Relaxed point defects in Tl2HfO3 (P21/m)

Each is one defect in a periodic cell, named by the atoms that it adds and removes. Nearby atoms may have rearranged, and its site needn't be the most stable one. Unless it was free, the lattice is the bulk crystal's, which may come from another functional.

One interstitial O atom (Hf8O25Tl16, charge -2), loosely relaxed in r2SCAN+rVV10:
49
Lattice="7.3871 -6.5548 0.307 -7.3871 -6.5548 -0.307 -5.4704 0 -8.958" pbc="T T T"
Tl -7.34 -4.12 -8.959
Tl -7.329 -10.627 -8.95
Tl -3.767 -8.979 -8.864
Tl -7.253 -7.377 -8.903
Tl -0.028 -7.379 -8.64
O -9.333 -5.544 -7.338
O -4.404 -10.657 -7.188
O -4.406 -4.088 -7.198
O -4.107 -0.813 -7.206
O -1.959 -2.647 -7.05
O -4.604 -7.358 -7.041
O -2.038 -8.947 -6.903
O -2.039 -5.804 -6.914
O -7.689 -7.384 -6.443
Hf -9.697 -7.373 -6.307
Tl -5.776 -2.393 -6.106
Hf -2.789 -10.625 -5.961
Tl -6.244 -9.156 -5.978
Tl -6.226 -5.599 -5.951
Hf -2.787 -4.125 -5.974
Hf -2.928 -7.374 -5.914
Tl 1.62 -5.815 -5.788
O -3.604 -12.317 -4.899
O -3.592 -2.43 -4.906
O -3.748 -9.024 -4.814
O -3.748 -5.718 -4.814
O -1.73 -10.647 -4.125
O -1.756 -7.368 -4.141
O -1.722 -4.102 -4.141
O -1.749 -0.803 -3.987
Tl -6.91 -7.381 -3.167
Hf -2.712 -12.289 -3.02
Hf -2.684 -9.007 -3.028
Hf -2.685 -5.732 -3.029
Hf -2.699 -2.445 -3.03
Tl 0.482 -7.391 -2.905
Tl 0.522 -4.119 -2.851
Tl 0.527 -10.672 -2.806
O -3.517 -10.639 -2.085
O -3.523 -7.367 -2.128
O -3.504 -4.091 -2.089
O -1.03 -9.045 -1.87
O -1.038 -5.701 -1.854
O -1.091 -12.29 -1.789
O 3.83 -7.374 -1.762
O -1.067 -2.464 -1.83
Tl -5.521 -5.727 -0.294
Tl 1.865 -2.447 0.003
Tl 1.704 -5.743 0.068

One interstitial O atom (Hf8O25Tl16), loosely relaxed in r2SCAN+rVV10:
49
Lattice="7.3871 -6.5548 0.307 -7.3871 -6.5548 -0.307 -5.4704 0 -8.958" pbc="T T T"
Tl -7.306 -10.651 -8.95
Tl -7.329 -7.393 -8.951
Tl -7.372 -4.112 -8.933
Tl 0.012 -7.368 -8.629
O -2.241 -2.439 -7.325
O -9.31 -5.745 -7.152
O -4.376 -10.661 -7.102
O -4.367 -7.362 -7.112
O -4.427 -4.109 -7.082
O -4.432 -0.811 -7.102
O -1.925 -9.014 -6.846
O -1.918 -5.725 -6.844
O -1.269 -2.472 -6.167
Tl -5.957 -5.743 -6.078
Tl -5.907 -9.011 -6.009
Tl -5.946 -2.455 -5.999
Hf -2.739 -10.649 -5.911
Hf -2.736 -7.374 -5.91
Hf -2.737 -4.108 -5.9
Hf -2.736 -0.813 -5.903
Tl 1.437 -5.733 -5.75
O -3.701 -12.325 -4.836
O -3.68 -9.009 -4.812
O -3.696 -5.703 -4.835
O -3.683 -2.454 -4.849
O -1.741 -10.661 -4.079
O -1.737 -7.354 -4.073
O -1.759 -4.121 -4.036
O -1.755 -0.785 -4.04
Tl -6.913 -7.352 -3.203
Hf -2.711 -12.28 -2.979
Hf -2.71 -9.006 -2.977
Hf -2.708 -5.726 -2.974
Hf -2.701 -2.454 -2.984
Tl 0.482 -10.654 -2.851
Tl 0.475 -4.116 -2.896
Tl 0.491 -7.367 -2.835
O -3.539 -7.374 -2.06
O -3.532 -10.638 -2.048
O -3.533 -4.082 -2.034
O -1.074 -12.279 -1.777
O -1.056 -9.009 -1.797
O -1.076 -5.737 -1.767
O -1.071 -2.448 -1.792
O 3.854 -7.372 -1.737
Tl -5.53 -5.756 -0.254
Tl 1.818 -9.007 0.044
Tl 1.867 -5.699 0.05
Tl 1.383 -2.464 -0.05

One interstitial O atom (Hf8O25Tl16, charge +2), loosely relaxed in r2SCAN+rVV10:
49
Lattice="7.3871 -6.5548 0.307 -7.3871 -6.5548 -0.307 -5.4704 0 -8.958" pbc="T T T"
Tl -7.417 -10.724 -8.824
Tl -7.318 -4.022 -8.833
O -9.338 -5.569 -7.343
O -4.148 -0.829 -7.24
O -4.421 -10.604 -7.137
O -4.404 -7.441 -7.051
O -7.325 -7.289 -7.046
O -1.976 -2.632 -7.023
O -4.621 -4.251 -6.939
O -1.917 -8.983 -6.844
O -2.004 -5.754 -6.828
Hf -9.831 -7.362 -6.403
Tl -5.742 -5.951 -6.169
Tl -5.979 -9.17 -6.05
Tl -5.879 -2.39 -5.958
Hf -2.763 -10.637 -5.944
Hf -2.719 -7.413 -5.881
Hf -2.799 -4.11 -5.905
Tl 1.578 -5.838 -5.813
O -3.58 -12.328 -4.932
O -3.593 -2.405 -4.905
O -3.748 -9.001 -4.789
O -3.846 -5.77 -4.754
O -9.034 -7.354 -4.488
O -1.73 -10.561 -4.089
O -1.77 -4.213 -4.117
O -1.794 -7.346 -4.02
Tl -6.888 -7.295 -3.307
Hf -2.663 -12.283 -3.071
Hf -2.646 -2.422 -3.066
Hf -2.784 -9.037 -2.989
Hf -2.783 -5.701 -2.968
Tl 0.504 -4.105 -2.982
Tl 0.479 -7.346 -2.878
Tl 0.442 -10.573 -2.819
O -3.557 -10.698 -2.114
O -3.482 -4.018 -2.072
O -0.931 -2.424 -1.959
O -1.013 -12.274 -1.899
O -3.542 -7.371 -1.934
O 3.931 -7.365 -1.819
O -1.187 -8.941 -1.605
O -1.147 -5.802 -1.621
Tl -5.632 -5.654 -0.308
Tl -1.866 -7.349 -0.208
Tl 1.997 -5.729 -0.057
Tl 1.762 -2.433 -0.056
Tl 1.958 -8.988 -0.019
Tl 5.663 -7.369 0.223

One interstitial O atom (Hf8O25Tl16, charge +4), loosely relaxed in r2SCAN+rVV10:
49
Lattice="7.3871 -6.5548 0.307 -7.3871 -6.5548 -0.307 -5.4704 0 -8.958" pbc="T T T"
Tl -7.33 -4.03 -8.788
Tl -7.581 -10.726 -8.723
O -9.369 -5.614 -7.326
O -4.283 -0.826 -7.239
O -4.505 -10.54 -7.044
O -7.282 -7.444 -6.955
O -4.404 -7.405 -6.985
O -2.061 -2.645 -7.027
O -4.684 -4.252 -6.921
O -1.919 -8.995 -6.779
O -2.013 -5.741 -6.796
Hf -9.972 -7.399 -6.424
Tl -5.724 -9.012 -6.134
Tl -5.761 -5.885 -6.028
Hf -2.752 -10.65 -5.906
Hf -2.864 -4.122 -5.873
Tl -5.992 -2.399 -5.949
Hf -2.683 -7.385 -5.846
Tl 1.516 -5.828 -5.796
O -3.641 -12.318 -4.911
O -3.668 -2.429 -4.874
O -3.82 -9.004 -4.752
O -3.829 -5.775 -4.7
O -1.755 -0.828 -4.24
O -1.777 -10.533 -4.074
O -1.797 -4.213 -4.081
O -1.829 -7.377 -3.965
Tl -7.088 -7.335 -3.637
Hf -2.695 -12.292 -3.086
Hf -2.692 -2.437 -3.066
Tl 0.527 -4.1 -3.019
Hf -2.819 -9.043 -2.929
Tl 0.392 -7.325 -2.855
Hf -2.799 -5.694 -2.914
Tl 0.445 -10.531 -2.78
O -0.876 -12.379 -2.115
O -0.855 -2.331 -2.084
O -3.536 -10.743 -2.043
O -3.488 -4.003 -2.014
O -3.599 -7.37 -1.876
O 3.94 -7.362 -1.79
O -1.232 -8.939 -1.574
O -1.195 -5.832 -1.535
Tl -5.632 -5.636 -0.344
Tl 2.083 -8.95 -0.059
Tl -1.912 -7.39 -0.146
Tl 1.993 -5.704 -0.088
Tl 1.653 -2.415 -0.083
Tl 5.757 -7.336 0.173

One interstitial O atom (Hf8O25Tl16, charge -1, atomic moments summing to 0.8 μB), loosely relaxed in r2SCAN+rVV10:
49
Lattice="7.3871 -6.5548 0.307 -7.3871 -6.5548 -0.307 -5.4704 0 -8.958" pbc="T T T"
Tl -7.22 -7.312 -9.009
Tl -7.328 -4.071 -8.956
Tl -7.406 -10.637 -8.878
Tl -3.686 -8.978 -8.865
Tl 0.011 -7.366 -8.677
O -9.335 -5.573 -7.295
O -4.472 -4.128 -7.172
O -4.144 -0.811 -7.211
O -4.453 -10.602 -7.109
O -2.032 -2.68 -7.093
O -4.591 -7.394 -7.006
O -2.023 -8.972 -6.867
O -2.05 -5.808 -6.91
O -7.655 -7.517 -6.652
Hf -9.758 -7.412 -6.35
Tl -5.818 -2.402 -6.09
Tl -6.064 -9.083 -5.968
Hf -2.832 -4.143 -5.977
Hf -2.781 -10.64 -5.918
Hf -2.887 -7.381 -5.897
Tl -6.209 -5.628 -5.921
Tl 1.599 -5.822 -5.796
O -3.618 -12.321 -4.89
O -3.597 -2.419 -4.926
O -3.758 -9.021 -4.779
O -3.754 -5.736 -4.796
O -1.734 -4.115 -4.161
O -1.732 -10.617 -4.1
O -1.757 -7.377 -4.113
O -1.699 -0.799 -4.072
Tl -6.872 -7.359 -3.141
Hf -2.676 -2.443 -3.06
Hf -2.696 -12.288 -3.027
Hf -2.709 -9.002 -2.988
Hf -2.688 -5.718 -3.031
Tl 0.509 -7.389 -2.92
Tl 0.492 -4.108 -2.919
Tl 0.494 -10.636 -2.759
O -3.523 -10.654 -2.077
O -3.521 -7.346 -2.086
O -3.487 -4.074 -2.098
O -1.043 -2.456 -1.869
O -1.076 -12.297 -1.802
O -1.072 -9 -1.771
O 3.863 -7.378 -1.803
O -1.005 -5.694 -1.849
Tl -5.525 -5.7 -0.277
Tl 1.809 -2.459 -0.005
Tl 1.693 -5.752 0.065

One interstitial O atom (Hf8O25Tl16, charge +1, atomic moments summing to 0.8 μB), loosely relaxed in r2SCAN+rVV10:
49
Lattice="7.3871 -6.5548 0.307 -7.3871 -6.5548 -0.307 -5.4704 0 -8.958" pbc="T T T"
Tl -7.156 -7.279 -8.994
Tl -7.285 -4.051 -8.966
Tl -7.411 -10.618 -8.859
Tl 0.054 -7.355 -8.695
O -9.287 -5.626 -7.214
O -4.113 -0.814 -7.218
O -4.57 -4.207 -7.101
O -2.017 -2.647 -7.06
O -4.558 -10.523 -6.966
O -4.546 -7.421 -6.975
O -2.025 -9.014 -6.852
O -2.049 -5.787 -6.912
O -7.398 -7.706 -6.387
Hf -9.796 -7.437 -6.319
Tl -5.982 -5.782 -6.049
Hf -2.841 -4.136 -5.969
Tl -5.891 -2.432 -6.027
Hf -2.772 -10.676 -5.877
Tl -5.805 -9.055 -5.922
Hf -2.787 -7.387 -5.905
Tl 1.573 -5.903 -5.867
O -3.669 -12.316 -4.879
O -3.639 -2.416 -4.925
O -3.814 -8.998 -4.759
O -3.774 -5.745 -4.803
O -1.79 -4.108 -4.194
O -1.793 -10.594 -4.088
O -1.785 -7.388 -4.105
O -1.771 -0.783 -4.053
Tl -6.957 -7.3 -3.197
Tl 0.35 -4.024 -3.135
Tl 0.506 -7.368 -2.953
Hf -2.709 -5.711 -3.028
Hf -2.751 -2.421 -3.047
Hf -2.747 -8.988 -2.937
Tl 0.421 -10.62 -2.822
Hf 4.627 -5.725 -2.703
O -3.506 -4.076 -2.093
O -3.566 -10.643 -2.043
O -3.524 -7.311 -2.037
O -0.929 -5.615 -1.963
O -1.052 -2.454 -1.934
O -1.106 -12.286 -1.835
O -1.094 -8.999 -1.782
O 3.808 -7.371 -1.771
Tl -5.432 -5.709 -0.325
Tl 1.818 -5.713 -0.075
Tl 1.829 -8.996 0.044
Tl 1.75 -2.428 -0.032

One interstitial O atom (Hf8O25Tl16, charge +3, atomic moments summing to 0.8 μB), loosely relaxed in r2SCAN+rVV10:
49
Lattice="7.3871 -6.5548 0.307 -7.3871 -6.5548 -0.307 -5.4704 0 -8.958" pbc="T T T"
Tl -7.467 -10.739 -8.814
Tl -7.302 -4.026 -8.827
O -9.34 -5.58 -7.357
O -4.18 -0.833 -7.241
O -4.422 -10.575 -7.112
O -4.424 -7.443 -7.006
O -7.349 -7.339 -7.019
O -1.997 -2.646 -7.037
O -4.639 -4.266 -6.933
O -1.906 -8.98 -6.817
O -2.01 -5.762 -6.825
Hf -9.855 -7.378 -6.423
Tl -5.849 -9.122 -6.117
Tl -5.75 -5.934 -6.079
Tl -5.905 -2.396 -5.952
Hf -2.731 -10.638 -5.932
Hf -2.705 -7.404 -5.862
Hf -2.81 -4.121 -5.899
Tl 1.589 -5.844 -5.815
O -3.576 -12.324 -4.936
O -3.596 -2.415 -4.903
O -3.772 -9.012 -4.776
O -3.823 -5.771 -4.731
O -9.06 -7.363 -4.519
O -1.734 -10.544 -4.077
O -1.764 -4.216 -4.106
O -1.805 -7.364 -3.999
Tl -6.988 -7.289 -3.472
Hf -2.671 -12.287 -3.08
Hf -2.651 -2.425 -3.074
Hf -2.792 -9.039 -2.968
Tl 0.536 -4.09 -3.008
Tl 0.443 -7.335 -2.872
Hf -2.773 -5.694 -2.948
Tl 0.46 -10.544 -2.791
O -3.541 -10.716 -2.088
O -3.466 -4.006 -2.053
O -0.953 -12.315 -1.982
O -0.876 -2.37 -2.021
O -3.553 -7.366 -1.901
O 3.942 -7.365 -1.819
O -1.203 -8.933 -1.583
O -1.154 -5.811 -1.588
Tl -5.605 -5.652 -0.342
Tl -1.889 -7.361 -0.186
Tl 1.982 -5.723 -0.067
Tl 1.72 -2.43 -0.065
Tl 2.018 -8.971 -0.038
Tl 5.693 -7.366 0.211

One interstitial O atom (Hf8O25Tl16), loosely relaxed in HSE06:
49
Lattice="7.3871 -6.5548 0.307 -7.3871 -6.5548 -0.307 -5.4704 0 -8.958" pbc="T T T"
Tl -7.297 -10.655 -8.974
Tl -7.32 -7.391 -8.978
Tl -7.366 -4.111 -8.962
Tl 0.018 -7.378 -8.657
O -2.239 -2.44 -7.294
O -4.368 -10.658 -7.097
O -4.359 -7.365 -7.109
O -9.315 -5.745 -7.14
O -4.424 -4.116 -7.074
O -4.428 -0.801 -7.091
O -1.929 -9.014 -6.834
O -1.925 -5.723 -6.833
O -1.293 -2.464 -6.159
Tl -5.937 -5.746 -6.078
Tl -5.888 -9.013 -6
Tl -5.928 -2.455 -6.003
Hf -2.737 -10.65 -5.907
Hf -2.735 -7.373 -5.906
Hf -2.744 -4.109 -5.891
Hf -2.741 -0.808 -5.891
Tl 1.455 -5.735 -5.745
O -3.695 -12.323 -4.832
O -3.679 -9.01 -4.815
O -3.691 -5.708 -4.834
O -3.681 -2.455 -4.845
O -1.746 -10.663 -4.08
O -1.74 -7.354 -4.077
O -1.767 -4.124 -4.034
O -1.762 -0.784 -4.038
Tl -6.937 -7.356 -3.2
Hf -2.712 -12.282 -2.983
Hf -2.705 -9.008 -2.986
Hf -2.709 -5.731 -2.981
Hf -2.708 -2.454 -2.985
Tl 0.468 -10.655 -2.863
Tl 0.449 -4.109 -2.89
Tl 0.476 -7.364 -2.842
O -3.522 -10.636 -2.059
O -3.532 -7.381 -2.072
O -3.53 -4.087 -2.044
O -1.083 -12.276 -1.78
O -1.057 -9.01 -1.807
O -1.086 -5.739 -1.772
O -1.086 -2.449 -1.804
O 3.856 -7.371 -1.743
Tl -5.53 -5.744 -0.234
Tl 1.406 -2.459 -0.047
Tl 1.824 -9.002 0.066
Tl 1.863 -5.696 0.07

One interstitial O atom (Hf8O25Tl16, charge -1, atomic moments summing to 0.9 μB), loosely relaxed in HSE06:
49
Lattice="7.3871 -6.5548 0.307 -7.3871 -6.5548 -0.307 -5.4704 0 -8.958" pbc="T T T"
Tl -7.402 -10.67 -8.914
Tl -3.746 -5.745 -8.851
Tl -7.372 -4.064 -8.947
Tl -3.733 -8.962 -8.817
Tl 0.011 -7.38 -8.706
O -9.376 -5.535 -7.326
O -4.136 -0.811 -7.218
O -4.464 -10.616 -7.112
O -4.466 -4.124 -7.143
O -2.033 -2.679 -7.069
O -4.588 -7.378 -7.001
O -2.049 -8.954 -6.871
O -2.061 -5.805 -6.887
O -7.669 -7.443 -6.808
Hf -9.763 -7.386 -6.378
Tl -5.786 -2.393 -6.07
Hf -2.825 -4.14 -5.954
Hf -2.806 -10.616 -5.927
Tl -6.141 -9.083 -5.95
Hf -2.909 -7.377 -5.881
Tl -6.182 -5.65 -5.941
Tl 1.611 -5.818 -5.769
O -3.588 -12.325 -4.902
O -3.581 -2.42 -4.916
O -3.751 -9.017 -4.772
O -3.753 -5.735 -4.776
O -1.724 -10.607 -4.114
O -1.765 -7.372 -4.097
O -1.723 -4.137 -4.145
O -1.659 -0.806 -4.121
Hf -2.653 -12.289 -3.053
Tl -6.853 -7.361 -3.113
Hf -2.64 -2.448 -3.069
Hf -2.703 -9.016 -3
Hf -2.689 -5.719 -3.019
Tl 0.495 -7.396 -2.905
Tl 0.51 -4.134 -2.851
Tl 0.513 -10.634 -2.741
O -3.501 -10.676 -2.104
O -3.51 -7.362 -2.073
O -3.469 -4.063 -2.104
O -1.019 -2.454 -1.874
O -1.049 -12.295 -1.819
O 3.913 -7.377 -1.833
O -1.048 -5.738 -1.775
O -1.089 -8.99 -1.747
Tl -5.555 -5.678 -0.256
Tl -1.806 -7.344 -0.111
Tl 1.815 -2.47 0.029

One interstitial O atom (Hf8O25Tl16, charge -2), relaxed in HSE06:
49
Lattice="7.3871 -6.5548 0.307 -7.3871 -6.5548 -0.307 -5.4704 0 -8.958" pbc="T T T"
Tl -7.33 -10.629 -8.98
Tl -7.339 -4.114 -8.996
Tl -7.225 -7.376 -8.933
Tl -3.778 -5.746 -8.853
Tl -3.787 -8.976 -8.827
Tl -0.038 -7.382 -8.653
O -9.337 -5.541 -7.327
O -4.404 -10.674 -7.18
O -4.412 -4.077 -7.189
O -4.092 -0.81 -7.216
O -4.615 -7.365 -7.025
O -1.97 -2.647 -7.04
O -2.057 -8.947 -6.899
O -2.06 -5.802 -6.908
O -7.696 -7.384 -6.473
Hf -9.703 -7.371 -6.311
Tl -5.761 -2.389 -6.09
Hf -2.798 -10.62 -5.952
Tl -6.283 -9.159 -5.979
Hf -2.8 -4.127 -5.964
Hf -2.941 -7.374 -5.905
Tl -6.252 -5.615 -5.947
Tl 1.637 -5.822 -5.768
O -3.599 -12.314 -4.895
O -3.591 -2.428 -4.905
O -3.742 -9.026 -4.808
O -3.743 -5.719 -4.808
O -1.73 -10.648 -4.131
O -1.757 -7.367 -4.147
O -1.725 -4.098 -4.148
O -1.738 -0.802 -4
Tl -6.916 -7.373 -3.124
Hf -2.702 -12.288 -3.026
Hf -2.679 -9.006 -3.036
Hf -2.679 -5.733 -3.038
Hf -2.691 -2.447 -3.04
Tl 0.476 -7.393 -2.916
Tl 0.528 -10.672 -2.797
Tl 0.524 -4.123 -2.85
O -3.501 -10.642 -2.096
O -3.499 -7.369 -2.129
O -3.488 -4.088 -2.101
O -1.023 -9.049 -1.887
O -1.03 -5.694 -1.875
O -1.091 -12.288 -1.788
O 3.851 -7.375 -1.782
O -1.067 -2.463 -1.84
Tl -5.508 -5.717 -0.272
Tl 1.869 -2.45 0.026

One interstitial O atom (Hf8O25Tl16, charge +2), loosely relaxed in HSE06:
49
Lattice="7.3871 -6.5548 0.307 -7.3871 -6.5548 -0.307 -5.4704 0 -8.958" pbc="T T T"
Tl -7.302 -10.728 -8.882
Tl -7.539 -4.024 -8.816
O -9.425 -5.634 -7.302
O -7.129 -7.147 -7.206
O -4.31 -0.863 -7.152
O -4.465 -10.615 -7.103
O -4.279 -7.485 -7.114
O -4.542 -4.134 -6.984
O -1.982 -2.549 -6.952
O -1.911 -9.038 -6.812
O -1.95 -5.734 -6.785
Tl -5.566 -5.879 -6.586
Hf -10.02 -7.362 -6.324
Tl -6.091 -9.126 -5.993
Tl -5.928 -2.387 -5.952
Hf -2.829 -10.644 -5.919
Hf -2.673 -7.417 -5.89
Hf -2.749 -4.095 -5.894
Tl 1.485 -5.791 -5.75
O -3.637 -12.316 -4.87
O -3.626 -2.425 -4.854
O -3.731 -9.004 -4.785
O -3.839 -5.775 -4.823
O -1.679 -0.801 -4.16
O -1.731 -10.576 -4.077
O -1.78 -4.19 -4.089
O -1.797 -7.358 -4.009
Tl -6.839 -7.325 -3.33
Hf -2.594 -12.286 -3.072
Hf -2.767 -9.065 -3.004
Hf -2.799 -5.698 -3.007
Hf -2.668 -2.42 -3.023
Tl 0.45 -7.373 -2.868
Tl 0.543 -10.603 -2.829
Tl 0.455 -4.126 -2.835
O -3.524 -10.717 -2.096
O -3.518 -4.041 -2.084
O -0.971 -12.265 -1.866
O -3.537 -7.377 -1.938
O -0.973 -2.421 -1.918
O 3.947 -7.332 -1.783
O -1.183 -5.787 -1.664
O -1.196 -8.932 -1.597
Tl -1.94 -7.334 -0.301
Tl 2.309 -5.786 -0.261
Tl -5.639 -5.697 -0.259
Tl 1.753 -2.473 0.012
Tl 1.814 -9.023 0.063
Tl 5.788 -7.393 0.197

One interstitial O atom (Hf8O25Tl16, charge +4), loosely relaxed in HSE06:
49
Lattice="7.3871 -6.5548 0.307 -7.3871 -6.5548 -0.307 -5.4704 0 -8.958" pbc="T T T"
Tl -3.892 -5.713 -8.812
Tl -7.305 -4.09 -8.665
Tl -0.519 -4.249 -8.413
O -9.429 -5.684 -7.283
O -7.148 -7.646 -7.181
O -4.464 -0.838 -7.168
O -4.506 -10.659 -7.059
Tl -5.619 -9.002 -6.958
O -2.201 -2.625 -7.019
O -4.356 -7.259 -6.936
O -1.905 -9.036 -6.758
O -2.016 -5.719 -6.769
O -4.776 -4.358 -6.736
Hf -2.797 -0.849 -6.072
Hf -2.774 -10.653 -5.872
Hf -2.628 -7.413 -5.825
Tl 1.373 -5.843 -5.768
Hf -2.893 -4.141 -5.828
Tl -6.063 -2.469 -5.824
Tl -5.694 -5.972 -5.652
O -3.726 -12.31 -4.879
O -3.786 -8.986 -4.821
O -3.657 -2.446 -4.805
O -3.707 -5.777 -4.625
O -1.78 -0.767 -4.268
O -1.81 -10.585 -4.058
O -1.72 -4.178 -4.089
O -1.766 -7.38 -3.952
Tl -7.161 -7.131 -3.681
Tl 0.862 -3.975 -3.084
Hf -2.501 -2.438 -3.119
Hf -2.819 -9.049 -2.993
Hf -2.646 -5.654 -2.894
Tl 0.435 -7.285 -2.818
Hf 4.6 -5.732 -2.755
Tl 0.363 -10.459 -2.564
O -0.621 -2.204 -2.234
O -0.991 -12.341 -2.063
O -3.648 -10.703 -2.123
O -3.324 -3.945 -1.981
O -3.586 -7.332 -1.898
O 4.003 -7.445 -1.775
O -1.296 -8.985 -1.602
O -1.154 -5.856 -1.463
Tl 2.461 -8.876 -0.4
Tl -2.085 -7.437 -0.259
Tl -5.558 -5.614 -0.328
Tl 1.611 -2.409 -0.029
Tl 5.903 -7.334 0.123

One interstitial O atom (Hf8O25Tl16, charge +1, atomic moments summing to 0.8 μB), loosely relaxed in HSE06:
49
Lattice="7.3871 -6.5548 0.307 -7.3871 -6.5548 -0.307 -5.4704 0 -8.958" pbc="T T T"
Tl -7.385 -10.64 -8.999
Tl -7.344 -7.374 -8.969
Tl -7.21 -4.108 -9.008
Tl 0.174 -7.376 -8.71
O -4.371 -7.338 -7.151
O -9.396 -5.708 -7.197
O -4.483 -4.153 -7.13
O -4.411 -0.818 -7.11
O -4.505 -10.588 -7.048
O -1.965 -9.028 -6.859
O -1.959 -5.712 -6.872
O -2.04 -2.474 -6.926
Tl -5.607 -9.051 -6.315
Tl -5.816 -5.754 -6.083
Hf -2.704 -7.357 -5.958
Hf -2.786 -4.081 -5.951
Tl -6.001 -2.484 -6.02
Hf -2.744 -10.668 -5.898
Hf -2.765 -0.825 -5.934
O -6.972 -7.695 -5.797
Tl 1.399 -5.822 -5.795
O -3.757 -12.267 -4.856
O -3.766 -8.98 -4.854
O -3.75 -5.747 -4.853
O -3.745 -2.465 -4.86
O -1.804 -10.634 -4.107
O -1.772 -7.36 -4.125
O -1.789 -4.083 -4.15
O -1.871 -0.782 -4.055
Tl -6.915 -7.361 -3.228
Hf -2.767 -8.986 -3.006
Hf -2.712 -5.711 -3.029
Tl 0.429 -4.054 -3.034
Hf -2.735 -2.435 -3.035
Tl 0.377 -10.679 -2.872
Tl 0.429 -7.38 -2.897
Hf 4.579 -5.736 -2.693
O -3.594 -10.609 -2.082
O -3.545 -7.327 -2.086
O -3.535 -4.089 -2.089
O -1.119 -9.003 -1.857
O -1.041 -5.69 -1.88
O -1.091 -2.469 -1.854
O -1.201 -12.235 -1.799
O 3.797 -7.395 -1.737
Tl -5.452 -5.731 -0.36
Tl 2.096 -9.003 -0.156
Tl 1.836 -5.72 -0.049
Tl 1.735 -2.422 0.032

One interstitial O atom (Hf8O25Tl16, charge +3, atomic moments summing to 0.8 μB), loosely relaxed in HSE06:
49
Lattice="7.3871 -6.5548 0.307 -7.3871 -6.5548 -0.307 -5.4704 0 -8.958" pbc="T T T"
Tl -3.789 -5.739 -8.84
Tl -7.751 -10.778 -8.703
Tl -7.384 -4.078 -8.686
O -9.367 -5.582 -7.348
O -4.218 -0.831 -7.252
O -4.426 -10.571 -7.145
O -7.374 -7.432 -7.129
O -2.12 -2.7 -7.058
O -4.439 -7.384 -6.941
O -1.905 -8.995 -6.808
O -2.058 -5.744 -6.823
O -4.762 -4.359 -6.784
Hf -9.902 -7.399 -6.471
Tl -5.859 -9.106 -6.32
Hf -2.769 -10.638 -5.912
Tl 1.562 -5.857 -5.868
Tl -5.962 -2.435 -5.902
Hf -2.683 -7.411 -5.836
Tl -5.731 -5.997 -5.767
Hf -2.876 -4.148 -5.845
O -3.634 -12.307 -4.936
O -3.604 -2.421 -4.873
O -3.756 -8.991 -4.787
O -3.724 -5.79 -4.658
O -9.101 -7.335 -4.589
O -1.751 -10.566 -4.087
O -1.723 -4.184 -4.119
O -1.738 -7.378 -4.001
Tl -7.103 -7.175 -3.647
Hf -2.723 -12.263 -3.097
Tl 0.666 -4.039 -3.096
Hf -2.577 -2.429 -3.107
Hf -2.754 -9.034 -2.98
Tl 0.526 -7.299 -2.887
Hf -2.65 -5.693 -2.908
Tl 0.44 -10.481 -2.638
O -0.689 -2.23 -2.216
O -0.939 -12.34 -2.071
O -3.56 -10.697 -2.119
O -3.32 -3.984 -2.009
O -3.505 -7.348 -1.922
O 4.025 -7.392 -1.816
O -1.192 -8.948 -1.611
O -1.067 -5.844 -1.563
Tl -5.572 -5.642 -0.345
Tl -1.836 -7.406 -0.236
Tl 2.185 -8.932 -0.069
Tl 1.693 -2.441 -0.08
Tl 5.822 -7.356 0.098
